Relaxed structures from a DFT study of an adlayer of CH3 on Si-terminated IrSi(011) (axes b < a < c)

They can include metastable forms and reference structures, such as a clean host or a free molecule. Learned potentials proposed many of the starting structures, and made any amorphous part.

A slab (C16H48Ir48Si48), relaxed in rev-vdW-DF2 with the first 48 atoms held:
160
Lattice="13.176 0 0 -5.5698 11.9409 0 0 0 25" pbc="T T F"
Si 6.923 2.416 6
Si -0.296 2.818 6
Si 2.237 5.401 6
Si 8.194 5.803 6
Si -2.449 8.386 6
Si 3.507 8.788 6
Si 6.04 11.371 6
Si -1.179 11.774 6
Ir 0.398 0.6 6.788
Ir 4.62 2.107 6.788
Ir 8.888 3.585 6.788
Ir -0.066 5.092 6.788
Ir 4.201 6.571 6.788
Ir 8.423 8.078 6.788
Ir -0.485 9.556 6.788
Ir 3.737 11.063 6.788
Ir 6.696 0.194 7.05
Ir 10.963 1.672 7.05
Ir 2.009 3.179 7.05
Ir 6.277 4.657 7.05
Ir -2.677 6.164 7.05
Ir 1.59 7.643 7.05
Ir 5.812 9.15 7.05
Ir -3.096 10.628 7.05
Si 2.703 0.961 7.837
Si 8.66 1.364 7.837
Si 11.193 3.947 7.837
Si 3.973 4.349 7.837
Si 6.506 6.932 7.837
Si -0.713 7.334 7.837
Si 1.82 9.917 7.837
Si 7.777 10.319 7.837
Si 12.434 0.724 8.916
Si 5.215 1.126 8.916
Si 7.747 3.709 8.916
Si 0.528 4.111 8.916
Si 3.061 6.694 8.916
Si 9.018 7.096 8.916
Si -1.625 9.68 8.916
Si 4.331 10.082 8.916
Ir 10.131 0.415 9.704
Ir 1.222 1.894 9.704
Ir 5.444 3.401 9.704
Ir 9.712 4.879 9.704
Ir 0.758 6.386 9.704
Ir 5.025 7.864 9.704
Ir -3.929 9.371 9.704
Ir 0.339 10.849 9.704
Ir 11.799 2.941 9.853
Ir 7.113 5.926 9.853
Ir 2.426 8.911 9.854
Ir -2.26 11.896 9.853
Ir 7.522 1.505 10.018
Ir 2.836 4.49 10.018
Ir -1.851 7.475 10.018
Ir 6.639 10.46 10.018
Si 3.486 2.249 10.682
Si 9.52 2.665 10.652
Si -1.201 5.234 10.682
Si 4.834 5.65 10.652
Si 7.289 8.219 10.683
Si 0.147 8.636 10.652
Si 2.603 11.204 10.683
Si -4.539 11.621 10.652
Si 0.037 1.952 11.859
Si 5.99 2.358 11.884
Si 8.527 4.938 11.859
Si 1.304 5.343 11.883
Si 3.84 7.923 11.86
Si -3.383 8.328 11.884
Si -0.846 10.908 11.86
Si 5.107 11.313 11.884
Ir 10.859 1.726 12.349
Ir 6.173 4.712 12.349
Ir 1.486 7.697 12.35
Ir -3.2 10.682 12.35
Ir 6.63 0.106 12.705
Ir 4.061 1.223 12.651
Ir 8.205 2.672 12.723
Ir 1.943 3.091 12.704
Ir -0.625 4.208 12.65
Ir 3.518 5.658 12.723
Ir -2.743 6.077 12.704
Ir 7.864 7.193 12.651
Ir -1.169 8.643 12.723
Ir 5.746 9.062 12.705
Ir 3.178 10.179 12.651
Ir 7.321 11.628 12.723
Si 8.967 0.506 13.605
Si 1.842 0.759 13.604
Si 4.281 3.491 13.605
Si 10.332 3.744 13.603
Si -0.405 6.476 13.604
Si 5.646 6.73 13.604
Si 8.084 9.462 13.605
Si 0.959 9.715 13.604
C 12.448 0.372 14.722
C 5.952 0.468 14.701
C 7.763 3.357 14.723
C 1.265 3.454 14.701
C 3.076 6.343 14.723
C 9.754 6.438 14.701
C -1.611 9.327 14.723
C 5.067 9.424 14.701
H 11.365 0.355 14.836
H 4.848 0.452 14.777
H 6.68 3.339 14.837
H 0.161 3.438 14.776
H 1.992 6.327 14.837
H 8.65 6.423 14.776
H -2.695 9.31 14.837
H 3.963 9.41 14.775
H -0.398 1.395 14.934
H 8.092 4.381 14.934
H 3.406 7.367 14.935
H -1.282 10.35 14.936
H 6.297 1.458 14.996
H 1.61 4.444 14.995
H -3.076 7.428 14.996
H 5.413 10.413 14.997
H 1.626 2.727 15.431
H 10.114 5.711 15.431
H 5.425 8.696 15.432
H 0.743 11.682 15.432
C 9.113 0.429 15.512
C 2.224 0.572 15.471
H 8.21 2.682 15.458
C 4.427 3.414 15.512
C 10.716 3.557 15.47
H 3.521 5.668 15.459
C -0.26 6.398 15.511
C 6.029 6.542 15.471
H -1.166 8.651 15.459
C 8.229 9.384 15.512
C 1.341 9.527 15.471
H 7.324 11.638 15.458
H 11.128 2.548 15.608
H 6.444 5.534 15.607
H 1.751 8.518 15.61
H -2.937 11.504 15.61
H 3.014 1.282 15.746
H -1.673 4.268 15.746
H 6.815 7.255 15.747
H 2.131 10.237 15.746
H 8.117 0.575 15.949
H 9.767 1.208 15.917
H 4.806 2.447 15.858
H 3.43 3.559 15.949
H 5.079 4.196 15.916
H 0.119 5.43 15.857
H -1.258 6.541 15.948
H 0.391 7.179 15.917
H 8.606 8.415 15.857
H 7.231 9.528 15.947
H -4.295 10.164 15.918
H 3.921 11.401 15.857
H 1.387 0.708 16.167
H 9.879 3.689 16.167
H 5.192 6.671 16.168
H 0.505 9.662 16.168

A slab (C16H48Ir48Si48), relaxed in rev-vdW-DF2 with the first 48 atoms held:
160
Lattice="13.176 0 0 -5.5698 11.9409 0 0 0 25" pbc="T T F"
Si 6.923 2.416 6
Si -0.296 2.818 6
Si 2.237 5.401 6
Si 8.194 5.803 6
Si -2.449 8.386 6
Si 3.507 8.788 6
Si 6.04 11.371 6
Si -1.179 11.774 6
Ir 0.398 0.6 6.788
Ir 4.62 2.107 6.788
Ir 8.888 3.585 6.788
Ir -0.066 5.092 6.788
Ir 4.201 6.571 6.788
Ir 8.423 8.078 6.788
Ir -0.485 9.556 6.788
Ir 3.737 11.063 6.788
Ir 6.696 0.194 7.05
Ir 10.963 1.672 7.05
Ir 2.009 3.179 7.05
Ir 6.277 4.657 7.05
Ir -2.677 6.164 7.05
Ir 1.59 7.643 7.05
Ir 5.812 9.15 7.05
Ir -3.096 10.628 7.05
Si 2.703 0.961 7.837
Si 8.66 1.364 7.837
Si 11.193 3.947 7.837
Si 3.973 4.349 7.837
Si 6.506 6.932 7.837
Si -0.713 7.334 7.837
Si 1.82 9.917 7.837
Si 7.777 10.319 7.837
Si 12.434 0.724 8.916
Si 5.215 1.126 8.916
Si 7.747 3.709 8.916
Si 0.528 4.111 8.916
Si 3.061 6.694 8.916
Si 9.018 7.096 8.916
Si -1.625 9.68 8.916
Si 4.331 10.082 8.916
Ir 10.131 0.415 9.704
Ir 1.222 1.894 9.704
Ir 5.444 3.401 9.704
Ir 9.712 4.879 9.704
Ir 0.758 6.386 9.704
Ir 5.025 7.864 9.704
Ir -3.929 9.371 9.704
Ir 0.339 10.849 9.704
Ir 7.503 1.484 9.928
Ir 11.791 2.949 9.928
Ir 2.816 4.469 9.928
Ir 7.105 5.934 9.928
Ir -1.87 7.454 9.928
Ir 2.418 8.919 9.928
Ir 6.619 10.44 9.928
Ir -2.268 11.904 9.928
Si 3.49 2.272 10.671
Si 9.515 2.631 10.671
Si -1.196 5.257 10.671
Si 4.829 5.616 10.671
Si 7.293 8.243 10.671
Si 0.142 8.601 10.671
Si 2.607 11.228 10.671
Si -4.544 11.586 10.671
Si 0.098 2.018 11.853
Si 6.032 2.435 11.853
Si 8.588 5.004 11.853
Si 1.346 5.42 11.853
Si 3.902 7.989 11.853
Si -3.341 8.406 11.853
Si -0.785 10.974 11.853
Si 5.149 11.391 11.853
Ir 6.677 0.245 12.626
Ir 11.017 1.677 12.626
Ir 1.991 3.231 12.626
Ir 6.331 4.663 12.626
Ir -2.696 6.216 12.626
Ir 1.645 7.648 12.626
Ir 5.794 9.201 12.626
Ir -3.042 10.633 12.626
Ir 4.045 1.27 12.651
Ir 8.373 2.71 12.651
Ir -0.641 4.256 12.651
Ir 3.686 5.696 12.651
Ir 7.848 7.241 12.651
Ir -1 8.681 12.651
Ir 3.162 10.226 12.651
Ir 7.489 11.666 12.651
Si 9.019 0.519 13.607
Si 1.786 0.93 13.607
Si 4.333 3.504 13.607
Si 10.275 3.915 13.607
Si -0.354 6.489 13.607
Si 5.589 6.901 13.607
Si 8.136 9.475 13.607
Si 0.902 9.886 13.607
C 6.141 0.859 14.609
C 11.8 1.451 14.609
C 1.455 3.845 14.609
C 7.114 4.437 14.61
C 9.945 6.83 14.609
C 2.427 7.422 14.609
C 5.258 9.815 14.609
C -2.259 10.407 14.61
H 6.397 1.911 14.745
H -0.532 2.128 14.746
H 1.711 4.896 14.746
H 7.959 5.113 14.745
H -2.976 7.881 14.745
H 3.271 8.098 14.746
H 5.515 10.866 14.746
H -1.414 11.083 14.746
H 12.175 0.43 14.81
H 5.058 0.766 14.81
H 7.486 3.415 14.811
H 0.372 3.751 14.811
H 2.801 6.4 14.81
H 8.861 6.736 14.81
H -1.886 9.385 14.811
H 4.175 9.722 14.81
H 6.655 0.281 15.373
H 11.058 1.671 15.373
H 1.969 3.266 15.373
H 6.373 4.659 15.373
H -2.718 6.251 15.373
H 1.685 7.641 15.373
H 5.772 9.236 15.373
H -3 10.629 15.373
C 9.011 0.373 15.519
C 1.657 0.862 15.519
C 4.325 3.359 15.52
C 10.147 3.846 15.52
C -0.362 6.344 15.519
C 5.46 6.832 15.519
C 8.128 9.329 15.52
C 0.774 9.817 15.52
H 3.721 2.491 15.805
H 9.615 2.932 15.805
H -0.966 5.476 15.805
H 4.929 5.918 15.805
H 7.524 8.461 15.805
H 0.243 8.903 15.805
H 2.837 11.446 15.804
H -4.443 11.888 15.805
H 10.006 0.219 15.947
H 1.097 1.699 15.947
H 5.32 3.206 15.947
H 9.588 4.684 15.948
H 0.633 6.19 15.947
H 4.9 7.669 15.947
H -4.053 9.177 15.947
H 0.216 10.654 15.948
H 2.649 0.833 15.992
H 8.566 1.26 15.992
H 11.14 3.816 15.992
H 3.879 4.246 15.992
H 6.452 6.804 15.993
H -0.807 7.231 15.992
H 1.767 9.787 15.992
H 7.682 10.216 15.992

A slab (C16H48Ir48Si48), relaxed in rev-vdW-DF2 with the first 48 atoms held:
160
Lattice="13.176 0 0 -5.5698 11.9409 0 0 0 25" pbc="T T F"
Si 6.923 2.416 6
Si -0.296 2.818 6
Si 2.237 5.401 6
Si 8.194 5.803 6
Si -2.449 8.386 6
Si 3.507 8.788 6
Si 6.04 11.371 6
Si -1.179 11.774 6
Ir 0.398 0.6 6.788
Ir 4.62 2.107 6.788
Ir 8.888 3.585 6.788
Ir -0.066 5.092 6.788
Ir 4.201 6.571 6.788
Ir 8.423 8.078 6.788
Ir -0.485 9.556 6.788
Ir 3.737 11.063 6.788
Ir 6.696 0.194 7.05
Ir 10.963 1.672 7.05
Ir 2.009 3.179 7.05
Ir 6.277 4.657 7.05
Ir -2.677 6.164 7.05
Ir 1.59 7.643 7.05
Ir 5.812 9.15 7.05
Ir -3.096 10.628 7.05
Si 2.703 0.961 7.837
Si 8.66 1.364 7.837
Si 11.193 3.947 7.837
Si 3.973 4.349 7.837
Si 6.506 6.932 7.837
Si -0.713 7.334 7.837
Si 1.82 9.917 7.837
Si 7.777 10.319 7.837
Si 12.434 0.724 8.916
Si 5.215 1.126 8.916
Si 7.747 3.709 8.916
Si 0.528 4.111 8.916
Si 3.061 6.694 8.916
Si 9.018 7.096 8.916
Si -1.625 9.68 8.916
Si 4.331 10.082 8.916
Ir 10.131 0.415 9.704
Ir 1.222 1.894 9.704
Ir 5.444 3.401 9.704
Ir 9.712 4.879 9.704
Ir 0.758 6.386 9.704
Ir 5.025 7.864 9.704
Ir -3.929 9.371 9.704
Ir 0.339 10.849 9.704
Ir 11.802 2.941 9.852
Ir 7.113 5.926 9.85
Ir 2.421 8.913 9.852
Ir -2.265 11.905 9.92
Ir 7.525 1.502 10.021
Ir 2.836 4.492 10.017
Ir -1.867 7.457 9.964
Ir 6.644 10.465 10.023
Si 4.833 5.653 10.647
Si 0.13 8.622 10.644
Si 3.481 2.263 10.695
Si 9.526 2.664 10.655
Si -1.198 5.235 10.671
Si 7.286 8.224 10.672
Si 2.608 11.199 10.697
Si -4.528 11.614 10.701
Si 3.835 7.925 11.848
Si -3.382 8.328 11.844
Si -0.788 10.961 11.837
Si 0.052 1.958 11.866
Si 5.996 2.37 11.885
Si 8.529 4.936 11.855
Si 1.306 5.349 11.877
Si 5.115 11.322 11.887
Ir 6.18 4.716 12.338
Ir 10.877 1.726 12.353
Ir 1.496 7.694 12.351
Ir -0.63 4.216 12.642
Ir -2.729 6.1 12.649
Ir 7.863 7.192 12.632
Ir -3.085 10.606 12.551
Ir 6.649 0.153 12.733
Ir 4.056 1.247 12.671
Ir 8.219 2.676 12.722
Ir 1.943 3.124 12.72
Ir 3.524 5.665 12.719
Ir -1.097 8.673 12.667
Ir 5.731 9.058 12.686
Ir 3.181 10.189 12.681
Ir 7.341 11.604 12.73
Si 8.986 0.526 13.623
Si 1.816 0.812 13.625
Si 4.297 3.518 13.614
Si 10.331 3.763 13.582
Si -0.392 6.493 13.571
Si 5.659 6.725 13.594
Si 8.042 9.431 13.624
Si 0.964 9.744 13.593
C -2.195 9.974 14.425
H -1.626 8.971 14.506
C 12.407 0.312 14.731
C 5.923 0.53 14.702
H 4.816 0.628 14.734
C 7.797 3.349 14.727
C 1.268 3.535 14.713
C 3.11 6.346 14.722
C 9.879 6.502 14.679
C 4.959 9.388 14.656
H 3.844 9.463 14.684
H 11.337 0.14 14.845
H 6.717 3.287 14.847
H 2.031 6.274 14.83
H -1.497 10.721 14.809
H -0.599 1.38 14.908
H 0.226 3.218 14.877
H 8.084 4.389 14.919
H 1.338 4.605 14.906
H 8.804 6.325 14.855
H 3.386 7.386 14.923
H -3.093 7.552 14.896
H 6.336 1.478 15.043
H 5.36 10.328 15.032
H -2.966 9.775 15.169
H -2.748 5.892 15.398
H 5.194 8.596 15.373
H 0.598 11.695 15.43
C 9.075 0.382 15.533
C 2.069 0.728 15.522
H 8.281 2.707 15.469
H 1.872 3.017 15.457
C 4.472 3.451 15.521
C 10.669 3.583 15.453
H 3.582 5.694 15.46
C -0.314 6.544 15.488
C 6.059 6.532 15.456
C 8.091 9.331 15.537
C 1.109 9.516 15.484
H 7.37 11.678 15.49
H 10.813 2.514 15.649
H 6.498 5.533 15.573
H 1.576 8.535 15.637
H -1.553 4.074 15.676
H 6.834 7.255 15.73
H 3.007 1.244 15.768
H 3.745 11.299 15.841
H -3.391 11.628 15.841
H 8.088 0.632 15.944
H 4.769 2.458 15.876
H 5.201 4.173 15.901
H -0.583 5.58 15.934
H 0.673 6.811 15.874
H -1.022 7.299 15.86
H 8.597 8.428 15.902
H 7.057 9.309 15.903
H 1.775 10.267 15.929
H 9.806 1.048 16.004
H 3.507 3.695 15.983
H 0.153 9.529 16.028
H -4.612 10.199 16.011
H 1.27 1.181 16.118
H 9.911 3.97 16.145
H 5.231 6.631 16.168

A slab (C16H48Ir48Si48), relaxed in rev-vdW-DF2 with the first 48 atoms held:
160
Lattice="13.176 0 0 -5.5698 11.9409 0 0 0 25" pbc="T T F"
Si 6.923 2.416 6
Si -0.296 2.818 6
Si 2.237 5.401 6
Si 8.194 5.803 6
Si -2.449 8.386 6
Si 3.507 8.788 6
Si 6.04 11.371 6
Si -1.179 11.774 6
Ir 0.398 0.6 6.788
Ir 4.62 2.107 6.788
Ir 8.888 3.585 6.788
Ir -0.066 5.092 6.788
Ir 4.201 6.571 6.788
Ir 8.423 8.078 6.788
Ir -0.485 9.556 6.788
Ir 3.737 11.063 6.788
Ir 6.696 0.194 7.05
Ir 10.963 1.672 7.05
Ir 2.009 3.179 7.05
Ir 6.277 4.657 7.05
Ir -2.677 6.164 7.05
Ir 1.59 7.643 7.05
Ir 5.812 9.15 7.05
Ir -3.096 10.628 7.05
Si 2.703 0.961 7.837
Si 8.66 1.364 7.837
Si 11.193 3.947 7.837
Si 3.973 4.349 7.837
Si 6.506 6.932 7.837
Si -0.713 7.334 7.837
Si 1.82 9.917 7.837
Si 7.777 10.319 7.837
Si 12.434 0.724 8.916
Si 5.215 1.126 8.916
Si 7.747 3.709 8.916
Si 0.528 4.111 8.916
Si 3.061 6.694 8.916
Si 9.018 7.096 8.916
Si -1.625 9.68 8.916
Si 4.331 10.082 8.916
Ir 10.131 0.415 9.704
Ir 1.222 1.894 9.704
Ir 5.444 3.401 9.704
Ir 9.712 4.879 9.704
Ir 0.758 6.386 9.704
Ir 5.025 7.864 9.704
Ir -3.929 9.371 9.704
Ir 0.339 10.849 9.704
Ir 11.79 2.943 9.921
Ir 2.811 4.466 9.921
Ir 2.418 8.913 9.921
Ir 6.614 10.436 9.921
Ir 3.33 0.01 9.953
Ir 7.533 1.529 9.953
Ir 7.133 5.98 9.953
Ir -1.84 7.5 9.953
Si -1.191 5.253 10.637
Si 4.822 5.619 10.637
Si 2.612 11.223 10.637
Si -4.551 11.589 10.637
Si 3.494 2.287 10.707
Si 9.527 2.64 10.707
Si 7.297 8.258 10.707
Si 0.154 8.611 10.707
Si 0.058 1.94 11.843
Si 1.292 5.352 11.844
Si 3.862 7.911 11.844
Si 5.095 11.322 11.844
Si 5.94 2.264 11.878
Si 8.472 4.848 11.878
Si -3.433 8.234 11.878
Si -0.901 10.819 11.878
Ir 6.707 0.021 12.374
Ir 6.114 4.594 12.374
Ir -2.666 5.991 12.374
Ir -3.258 10.565 12.374
Ir 10.927 1.643 12.587
Ir 1.997 3.134 12.585
Ir -0.617 4.149 12.595
Ir 3.579 5.672 12.594
Ir 1.554 7.614 12.587
Ir 5.8 9.104 12.586
Ir 3.186 10.12 12.595
Ir 7.382 11.642 12.594
Ir 4.034 1.022 12.724
Ir 8.152 2.596 12.724
Ir 7.837 6.992 12.724
Ir -1.221 8.566 12.724
Si 8.862 0.439 13.596
Si 1.779 0.752 13.597
Si 4.252 3.477 13.567
Si 10.284 3.833 13.568
Si -0.511 6.41 13.596
Si 5.582 6.723 13.596
Si 8.056 9.447 13.567
Si 0.912 9.803 13.568
C 11.675 1.25 14.574
C 1.32 3.644 14.571
C 2.301 7.22 14.574
C 5.125 9.614 14.572
H 12.093 0.229 14.684
C 4.722 0.66 14.734
C 7.531 3.069 14.734
H 0.215 3.607 14.675
H 2.722 6.199 14.683
C 8.526 6.629 14.733
C -1.842 9.038 14.734
H 4.02 9.574 14.678
H 5.812 0.742 14.813
H -0.694 1.945 14.815
H 7.139 4.09 14.81
H 1.621 4.663 14.819
H 9.616 6.712 14.811
H 3.106 7.916 14.816
H -2.232 10.06 14.811
H 5.423 10.635 14.818
H 6.708 2.379 14.941
H 8.253 5.59 14.939
H -2.665 8.349 14.941
H -1.121 11.562 14.94
H 10.901 1.332 15.336
H 1.706 2.966 15.332
H 1.526 7.299 15.335
H 5.514 8.94 15.333
C 8.8 0.341 15.5
C 1.714 0.651 15.5
H 4.264 1.3 15.485
H 8.304 2.93 15.486
C 4.255 3.65 15.465
C 10.44 3.914 15.466
C -0.573 6.31 15.5
C 5.517 6.622 15.5
H 8.069 7.268 15.485
H -1.069 8.898 15.486
C 8.06 9.62 15.465
C 1.068 9.884 15.466
H -1.67 3.998 15.71
H 3.888 4.654 15.708
H 2.133 9.969 15.71
H 7.69 10.623 15.709
H 7.741 0.274 15.779
H 5.907 5.634 15.777
H -1.632 6.241 15.779
H -3.466 11.604 15.777
H 0.703 0.753 15.913
H 5.257 3.537 15.896
H 9.921 4.781 15.892
H -0.047 5.441 15.914
H 4.506 6.725 15.913
H -4.114 9.509 15.895
H 0.548 10.751 15.893
H 3.755 11.413 15.915
H 9.194 1.238 15.988
H 2.357 1.389 15.993
H 3.589 2.939 15.964
H 10.069 3.017 15.972
H -0.18 7.208 15.989
H 6.16 7.359 15.992
H 7.397 8.908 15.966
H 0.697 8.987 15.972

A slab (C18H54Ir48Si48), relaxed in rev-vdW-DF2 with the first 48 atoms held:
168
Lattice="13.176 0 0 -5.5698 11.9409 0 0 0 25" pbc="T T F"
Si 6.923 2.416 6
Si -0.296 2.818 6
Si 2.237 5.401 6
Si 8.194 5.803 6
Si -2.449 8.386 6
Si 3.507 8.788 6
Si 6.04 11.371 6
Si -1.179 11.774 6
Ir 0.398 0.6 6.788
Ir 4.62 2.107 6.788
Ir 8.888 3.585 6.788
Ir -0.066 5.092 6.788
Ir 4.201 6.571 6.788
Ir 8.423 8.078 6.788
Ir -0.485 9.556 6.788
Ir 3.737 11.063 6.788
Ir 6.696 0.194 7.05
Ir 10.963 1.672 7.05
Ir 2.009 3.179 7.05
Ir 6.277 4.657 7.05
Ir -2.677 6.164 7.05
Ir 1.59 7.643 7.05
Ir 5.812 9.15 7.05
Ir -3.096 10.628 7.05
Si 2.703 0.961 7.837
Si 8.66 1.364 7.837
Si 11.193 3.947 7.837
Si 3.973 4.349 7.837
Si 6.506 6.932 7.837
Si -0.713 7.334 7.837
Si 1.82 9.917 7.837
Si 7.777 10.319 7.837
Si 12.434 0.724 8.916
Si 5.215 1.126 8.916
Si 7.747 3.709 8.916
Si 0.528 4.111 8.916
Si 3.061 6.694 8.916
Si 9.018 7.096 8.916
Si -1.625 9.68 8.916
Si 4.331 10.082 8.916
Ir 10.131 0.415 9.704
Ir 1.222 1.894 9.704
Ir 5.444 3.401 9.704
Ir 9.712 4.879 9.704
Ir 0.758 6.386 9.704
Ir 5.025 7.864 9.704
Ir -3.929 9.371 9.704
Ir 0.339 10.849 9.704
Ir 7.522 1.52 9.916
Ir 11.781 2.936 9.903
Ir 2.803 4.461 9.893
Ir 7.106 5.916 9.886
Ir 2.405 8.903 9.905
Ir 6.618 10.43 9.911
Ir -1.853 7.496 10.027
Ir -2.263 11.914 10.021
Si -1.23 5.261 10.642
Si 4.83 5.602 10.627
Si 7.312 8.228 10.635
Si 2.601 11.232 10.596
Si 3.507 2.285 10.677
Si 9.508 2.647 10.694
Si 0.142 8.62 10.722
Si -4.539 11.55 10.701
Si 0.05 1.935 11.817
Si 8.522 4.855 11.848
Si 1.263 5.351 11.815
Si 3.821 7.905 11.787
Si 5.129 11.328 11.809
Si 5.944 2.313 11.871
Si -3.395 8.344 11.921
Si -0.923 10.846 11.936
Ir 6.695 0.043 12.335
Ir 10.946 1.633 12.534
Ir 1.974 3.159 12.503
Ir 6.221 4.639 12.522
Ir 5.751 9.104 12.526
Ir 3.182 10.138 12.531
Ir -0.697 4.157 12.568
Ir 3.583 5.64 12.555
Ir 7.766 7.137 12.587
Ir 1.569 7.594 12.568
Ir 7.415 11.624 12.639
Ir 4.002 1.095 12.728
Ir 8.181 2.498 12.736
Ir -2.79 6.083 12.673
Ir -1.099 8.552 12.791
Ir -3.195 10.567 12.783
Si 5.415 6.869 13.542
Si 0.98 9.872 13.542
Si 8.968 0.402 13.603
Si 1.708 0.929 13.648
Si 4.273 3.476 13.562
Si 10.211 3.786 13.594
Si -0.411 6.322 13.625
Si 7.986 9.328 13.615
C 11.745 1.376 14.495
C 1.509 3.807 14.469
H 8.009 4.574 14.496
C 7.067 5.107 14.452
C 5.185 9.729 14.485
H -0.608 2.072 14.642
H 1.686 4.878 14.556
H 7.329 6.168 14.626
C 2.29 7.459 14.57
H 4.09 9.765 14.624
H 5.557 10.737 14.649
H 12.155 0.356 14.659
C 4.685 0.728 14.728
H 6.523 2.898 14.745
H 0.446 3.625 14.684
C 9.91 6.617 14.677
H -3.41 7.694 14.704
H 3.144 8.124 14.66
C 7.484 2.406 14.803
H 2.635 6.446 14.82
H -0.629 11.612 14.763
C -0.974 8.693 14.929
C -3.085 10.493 14.895
H 5.564 1.296 15.008
H 9.001 6.16 15.051
H 7.312 1.401 15.174
H 2.079 3.303 15.237
H -2.942 9.476 15.214
H -2.249 11.088 15.244
H 11.027 1.526 15.289
H 6.434 4.809 15.286
H 1.563 7.753 15.325
H -1.842 8.165 15.316
H -0.092 8.208 15.324
H 5.564 9.089 15.271
H -0.991 9.713 15.299
H -2.467 6.34 15.361
C 1.341 10.15 15.414
H -3.984 10.848 15.375
C 9.203 0.282 15.519
H 3.905 0.925 15.463
H 8.118 2.929 15.516
C 4.253 3.56 15.486
C 10.263 3.801 15.509
C -0.218 5.958 15.527
C 5.146 6.851 15.461
C 7.817 9.066 15.522
H 2.423 10.056 15.539
C 1.359 1.077 15.558
H -0.449 4.908 15.707
H 4.672 5.901 15.709
H 7.119 8.244 15.677
H 1.053 11.179 15.656
H 11.286 3.994 15.848
H 3.699 4.448 15.811
H 4.477 7.637 15.813
H 4.444 11.559 15.827
H 0.642 0.307 15.865
H 9.398 1.27 15.937
H 0.921 2.028 15.86
H 3.753 2.695 15.93
H 5.253 3.599 15.934
H 0.801 6.113 15.89
H 9.965 2.851 15.951
H 9.623 4.571 15.951
H 8.746 8.782 16.019
H 7.421 9.953 16.041
H 2.728 11.881 16.017
H 6.065 6.903 16.055
H 2.264 0.927 16.162
H -0.873 6.554 16.171
H 0.877 9.5 16.158
